Relaxed structures: amorphous Mg0.8Nd0.2O1.1 on 4H-SiC

The learned potential PET-MAD made the insulator by melting and quenching. DFT then relaxed each cell, the stacks only partly.

A periodic stack with two interfaces, and hydrogen caps where the channel is cut (C120H24Mg40Nd10O67Si120), relaxed in r2SCAN:
381
Lattice="9.2284 5.328 0 -9.2284 5.328 0 0 0 45.0697" pbc="T T T"
Si 6.147 5.298 0.368
C 0.027 1.755 0.577
C -4.609 4.42 0.617
C -1.537 4.404 0.611
C 1.543 4.431 0.582
C 4.609 4.397 0.612
C -6.144 7.082 0.601
C -3.052 7.083 0.611
C 0.013 7.079 0.596
C 3.092 7.089 0.635
C 6.168 7.087 0.633
C -1.524 9.74 0.593
C 1.536 9.751 0.603
Si 0.014 1.776 2.49
Si -7.688 4.441 2.493
Si -4.619 4.439 2.5
Si -1.534 4.435 2.497
Si 1.533 4.441 2.482
Si 4.606 4.427 2.545
Si -6.152 7.096 2.492
Si -3.07 7.094 2.5
Si 0.002 7.092 2.486
Si 3.071 7.105 2.508
Si -1.528 9.758 2.543
Si -3.074 1.782 2.554
C -1.538 0.888 3.142
C 1.538 0.888 3.142
C -6.152 3.552 3.142
C -3.076 3.552 3.142
C 0 3.552 3.142
C 3.076 3.552 3.142
C 6.152 3.552 3.142
C -4.614 6.216 3.142
C -1.538 6.216 3.142
C 1.538 6.216 3.142
C 4.614 6.216 3.142
C 0 8.88 3.142
Si -1.538 0.888 5.036
Si 1.538 0.888 5.036
Si -6.152 3.552 5.036
Si -3.076 3.552 5.036
Si 0 3.552 5.036
Si 3.076 3.552 5.036
Si 6.152 3.552 5.036
Si -4.614 6.216 5.036
Si -1.538 6.216 5.036
Si 1.538 6.216 5.036
Si 4.614 6.216 5.036
Si 0 8.88 5.036
C -3.076 1.776 5.666
C 0 1.776 5.666
C 3.076 1.776 5.666
C -7.69 4.44 5.666
C -4.614 4.44 5.666
C -1.538 4.44 5.666
C 1.538 4.44 5.666
C 4.614 4.44 5.666
C 7.69 4.44 5.666
C -3.076 7.104 5.666
C 0 7.104 5.666
C 3.076 7.104 5.666
Si -3.076 1.776 7.554
Si 0 1.776 7.554
Si 3.076 1.776 7.554
Si -7.69 4.44 7.554
Si -4.614 4.44 7.554
Si -1.538 4.44 7.554
Si 1.538 4.44 7.554
Si 4.614 4.44 7.554
Si 7.69 4.44 7.554
Si -3.076 7.104 7.554
Si 0 7.104 7.554
Si 3.076 7.104 7.554
C 0 0 8.178
C -4.614 2.664 8.178
C -1.538 2.664 8.178
C 1.538 2.664 8.178
C 4.614 2.664 8.178
C -6.152 5.328 8.178
C -3.076 5.328 8.178
C 0 5.328 8.178
C 3.076 5.328 8.178
C 6.152 5.328 8.178
C -1.538 7.992 8.178
C 1.538 7.992 8.178
Si 0 0 10.071
Si -4.614 2.664 10.071
Si -1.538 2.664 10.071
Si 1.538 2.664 10.071
Si 4.614 2.664 10.071
Si -6.152 5.328 10.071
Si -3.076 5.328 10.071
Si 0 5.328 10.071
Si 3.076 5.328 10.071
Si 6.152 5.328 10.071
Si -1.538 7.992 10.071
Si 1.538 7.992 10.071
C -3.076 1.776 10.702
C 0 1.776 10.702
C 3.076 1.776 10.702
C -7.69 4.44 10.702
C -4.614 4.44 10.702
C -1.538 4.44 10.702
C 1.538 4.44 10.702
C 4.614 4.44 10.702
C 7.69 4.44 10.702
C -3.076 7.104 10.702
C 0 7.104 10.702
C 3.076 7.104 10.702
H -3.076 1.776 11.772
H 0 1.776 11.772
H 3.076 1.776 11.772
H -7.69 4.44 11.772
H -4.614 4.44 11.772
H -1.538 4.44 11.772
H 1.538 4.44 11.772
H 4.614 4.44 11.772
H 7.69 4.44 11.772
H -3.076 7.104 11.772
H 0 7.104 11.772
H 3.076 7.104 11.772
H -3.076 1.776 15.632
H 0 1.776 15.632
H 3.076 1.776 15.632
H -7.69 4.44 15.632
H -4.614 4.44 15.632
H -1.538 4.44 15.632
H 1.538 4.44 15.632
H 4.614 4.44 15.632
H 7.69 4.44 15.632
H -3.076 7.104 15.632
H 0 7.104 15.632
H 3.076 7.104 15.632
C -3.076 1.776 16.702
C 0 1.776 16.702
C 3.076 1.776 16.702
C -7.69 4.44 16.702
C -4.614 4.44 16.702
C -1.538 4.44 16.702
C 1.538 4.44 16.702
C 4.614 4.44 16.702
C 7.69 4.44 16.702
C -3.076 7.104 16.702
C 0 7.104 16.702
C 3.076 7.104 16.702
Si 0 0 17.333
Si -4.614 2.664 17.333
Si -1.538 2.664 17.333
Si 1.538 2.664 17.333
Si 4.614 2.664 17.333
Si -6.152 5.328 17.333
Si -3.076 5.328 17.333
Si 0 5.328 17.333
Si 3.076 5.328 17.333
Si 6.152 5.328 17.333
Si -1.538 7.992 17.333
Si 1.538 7.992 17.333
C 0 0 19.227
C -4.614 2.664 19.227
C -1.538 2.664 19.227
C 1.538 2.664 19.227
C 4.614 2.664 19.227
C -6.152 5.328 19.227
C -3.076 5.328 19.227
C 0 5.328 19.227
C 3.076 5.328 19.227
C 6.152 5.328 19.227
C -1.538 7.992 19.227
C 1.538 7.992 19.227
Si -3.076 1.776 19.85
Si 0 1.776 19.85
Si 3.076 1.776 19.85
Si -7.69 4.44 19.85
Si -4.614 4.44 19.85
Si -1.538 4.44 19.85
Si 1.538 4.44 19.85
Si 4.614 4.44 19.85
Si 7.69 4.44 19.85
Si -3.076 7.104 19.85
Si 0 7.104 19.85
Si 3.076 7.104 19.85
C -3.076 1.776 21.738
C 0 1.776 21.738
C 3.076 1.776 21.738
C -7.69 4.44 21.738
C -4.614 4.44 21.738
C -1.538 4.44 21.738
C 1.538 4.44 21.738
C 4.614 4.44 21.738
C 7.69 4.44 21.738
C -3.076 7.104 21.738
C 0 7.104 21.738
C 3.076 7.104 21.738
Si -1.538 0.888 22.369
Si 1.538 0.888 22.369
Si -6.152 3.552 22.369
Si -3.076 3.552 22.369
Si 0 3.552 22.369
Si 3.076 3.552 22.369
Si 6.152 3.552 22.369
Si -4.614 6.216 22.369
Si -1.538 6.216 22.369
Si 1.538 6.216 22.369
Si 4.614 6.216 22.369
Si 0 8.88 22.369
C -1.538 0.888 24.262
C 1.538 0.888 24.262
C -6.152 3.552 24.262
C -3.076 3.552 24.262
C 0 3.552 24.262
C 3.076 3.552 24.262
C 6.152 3.552 24.262
C -4.614 6.216 24.262
C -1.538 6.216 24.262
C 1.538 6.216 24.262
C 4.614 6.216 24.262
C 0 8.88 24.262
Si -0.004 1.77 24.896
Si 3.072 1.777 24.904
Si -7.69 4.448 24.898
Si -4.612 4.446 24.908
Si -1.531 4.441 24.909
Si 1.538 4.435 24.893
Si 4.613 4.439 24.879
Si 7.686 4.444 24.91
Si -3.078 7.105 24.91
Si -0.003 7.114 24.896
Si 3.078 7.109 24.902
Si 6.144 7.103 24.893
C 4.603 4.447 26.747
C -0.025 1.764 26.78
C 3.057 1.79 26.8
C 1.54 4.437 26.773
C -7.689 4.475 26.792
C -4.603 4.469 26.812
C -1.508 4.452 26.83
C 7.665 4.461 26.816
C -3.088 7.119 26.821
C 3.071 7.126 26.793
C 6.118 7.115 26.775
C -0.01 7.154 26.783
Si -1.566 2.63 27.384
Si 1.494 2.657 27.447
Si 4.578 2.698 27.405
Si -6.146 5.349 27.431
Si -3.047 5.345 27.433
Si 3.076 5.33 27.367
Si 6.095 5.35 27.411
Si 9.212 5.325 27.438
Si 0.069 5.396 27.397
Si 1.536 8.033 27.393
Si -4.622 2.696 27.461
Si -1.553 8.02 27.464
O -1.609 2.585 29.035
O 3.119 5.31 28.99
O 0.18 5.508 29.031
O 1.552 8.136 29.028
O 1.399 2.51 29.061
O 4.517 2.75 29.059
O -4.558 2.806 29.085
O -6.118 5.347 29.104
O -2.913 5.354 29.121
O 5.969 5.367 29.061
O -1.664 8.092 29.107
O -0.041 10.581 29.112
Mg -1.173 4.364 29.672
Mg -3.188 7.247 30.032
Mg 2.952 1.844 30.12
Mg -7.626 4.503 30.124
Mg 7.448 4.529 30.052
Mg -0.183 1.68 30.221
Mg -4.494 4.537 30.181
Mg 4.419 4.507 30.29
Mg 5.902 7.075 30.289
Nd 1.944 6.47 30.46
O -4.509 6.309 31.196
O -0.369 3.663 31.322
O 7.511 6.142 31.258
O 4.102 6.244 31.41
O 1.44 1.01 31.459
O 2.982 3.483 31.492
O 6.109 3.597 31.509
O -3.609 3.383 31.64
O 2.185 8.686 31.742
Mg 1.22 2.957 32.216
Mg -1.938 3.861 32.337
Mg 7.021 5.153 32.834
Nd -4.745 7.785 32.788
Nd 4.107 7.739 33.069
Nd -7.65 5.029 33.422
O -1.732 5.26 33.661
O -0.662 9.647 33.95
O 0.904 2.893 34.134
O -5.345 5.355 34.1
O 5.806 6.068 34.152
Nd -0.477 7.4 34.286
Mg -3.46 5.712 34.474
O 1.817 7.881 34.514
Mg -0.51 4.131 34.733
O -3.348 7.895 34.795
Mg 5.518 4.516 35.352
O 0.492 5.477 35.695
O -7.76 5.722 35.825
Mg -2.962 1.731 35.898
O 4.429 7.943 36.023
O -1.401 3.023 36.098
O 3.686 4.576 36.094
O -3.402 5.481 36.341
Nd 2.566 6.516 36.256
Nd 1.172 2.522 36.453
O -0.98 7.771 36.483
Nd -5.668 4.722 36.562
Mg -2.922 7.329 36.709
O 6.598 5.32 36.913
Nd -0.349 9.966 36.853
Mg -0.296 6.161 37.298
Mg -2.474 4.128 37.365
Mg 4.102 3.945 37.861
O 2.791 2.609 38.238
O 1.665 9.458 38.3
O 1.248 6.344 38.434
O -3.531 8.202 38.383
O 0.088 1.6 38.472
O -1.591 5.584 38.595
O -4.846 5.21 38.681
O -3.019 2.987 38.853
Mg 6.405 4.895 38.956
O -1.027 9.35 39.183
O 4.358 5.214 39.375
Mg -4.878 6.995 39.355
Mg -1.967 7.564 39.61
Mg 1.01 8.058 39.594
Mg -1.401 2.327 39.747
Mg 1.554 2.459 39.75
Mg -8.877 5.338 39.704
Mg 2.54 5.784 39.739
Mg -6.084 4.255 39.822
Mg -3.188 4.789 39.865
Mg 4.993 7.17 39.944
Mg -0.201 5.322 40.027
O 3.03 7.56 40.357
O 1.468 4.307 40.63
O 6.659 6.261 40.681
O -3.248 6.673 40.828
O -0.342 7.135 40.85
O -6.168 6.981 40.961
O 0.155 1.671 41.099
O -1.502 4.135 41.059
O 1.412 9.666 41.07
O -4.552 4.16 41.245
Nd 3.503 3.795 41.912
Mg -1.333 0.957 42.201
Mg -7.603 6.1 42.244
Mg -4.616 6.059 42.209
Mg 0.069 3.557 42.267
Mg -1.637 6.289 42.285
Mg 3.184 8.512 42.287
Mg 0.163 8.575 42.319
Mg -3.051 3.575 42.441
O 1.59 2.661 43.343
O -1.558 2.545 43.398
O -4.504 2.614 43.447
O -0.149 5.232 43.37
O -6.146 5.276 43.387
O -3.067 5.325 43.419
O 3.204 5.314 43.438
O -4.591 7.856 43.405
O -1.439 7.974 43.382
O 1.642 7.993 43.427
O -0.066 10.574 43.359
Si 1.575 2.662 44.999
Si -6.146 5.297 45.027
Si -0.008 5.303 44.985
Si 3.075 5.339 45.038
Si -4.592 7.923 45.033
Si -1.517 7.946 45.005
Si 1.563 7.961 45.04
Si 0.017 10.633 45.016
Si -1.51 2.633 45.054
Si -3.069 5.305 45.064
Si 4.613 7.965 45.055
